Relaxed structures: La3Ni2Au2

In La3Ni2Au2, a fraction x of the Ni atoms was replaced by Fe. Every composition used one cell of 7 atoms with 2 of these sites, and the atoms and the lattice relaxed.

La3Ni2Au2 (C2/m), relaxed in r2SCAN:
{"group": "C2/m", "cell": {"a": 11.227, "b": 3.991, "c": 8.063, "beta": 111.82}, "sites": [["Au", "4i", 0.039, 0.5, 0.3294], ["La", "2a", 0, 0, 0], ["La", "4i", 0.1801, 0, 0.6655], ["Ni", "4i", 0.1965, 0.5, 0.9346]]}

La3Ni2Au2 (C2/m), relaxed in HSE06:
{"group": "C2/m", "cell": {"a": 11.186, "b": 3.972, "c": 8.117, "beta": 110.9}, "sites": [["Au", "4i", 0.0393, 0.5, 0.3328], ["La", "2a", 0, 0, 0], ["La", "4i", 0.1804, 0, 0.6689], ["Ni", "4i", 0.1922, 0.5, 0.9322]]}

La3FeNiAu2 (Cm), spin-polarized, not the ground state, relaxed in r2SCAN:
{"group": "Cm", "cell": {"a": 11.317, "b": 4.025, "c": 8.228, "beta": 113.24}, "sites": [["Au", "2a", 0.032, 0.5, 0.328], ["Au", "2a", 0.4637, 0, 0.6718], ["Fe", "2a", 0.2992, 0, 0.0565], ["La", "2a", 0.0046, 0, 0.9991], ["La", "2a", 0.1789, 0, 0.6569], ["La", "2a", 0.3178, 0.5, 0.3473], ["Ni", "2a", 0.2038, 0.5, 0.9404]]}

La3FeNiAu2 (Cm), spin-polarized, not the ground state, relaxed in HSE06 (doubtful):
{"group": "Cm", "cell": {"a": 11.361, "b": 4.018, "c": 8.225, "beta": 110.53}, "sites": [["Au", "2a", 0.0368, 0.5, 0.3289], ["Au", "2a", 0.4669, 0, 0.6718], ["Fe", "2a", 0.1978, 0.5, 0.9435], ["La", "2a", 0.1772, 0, 0.65], ["La", "2a", 0.3245, 0.5, 0.3424], ["La", "2a", 0.494, 0.5, 0.0008], ["Ni", "2a", 0.3028, 0, 0.0628]]}

La3Fe2Au2 (C2/m), relaxed in r2SCAN (doubtful: a missing or small moment may come from starting with too little spin, or none):
{"group": "C2/m", "cell": {"a": 11.42, "b": 3.881, "c": 8.258, "beta": 114.48}, "sites": [["Au", "4i", 0.0305, 0.5, 0.3244], ["Fe", "4i", 0.2157, 0.5, 0.9504], ["La", "2a", 0, 0, 0], ["La", "4i", 0.1861, 0, 0.6612]]}

La3Fe2Au2 (C2/m), relaxed in HSE06 (doubtful: a missing or small moment may come from starting with too little spin, or none):
{"group": "C2/m", "cell": {"a": 11.4, "b": 3.868, "c": 8.21, "beta": 113.16}, "sites": [["Au", "4i", 0.0278, 0.5, 0.3255], ["Fe", "4i", 0.2171, 0.5, 0.9512], ["La", "2a", 0, 0, 0], ["La", "4i", 0.1879, 0, 0.666]]}
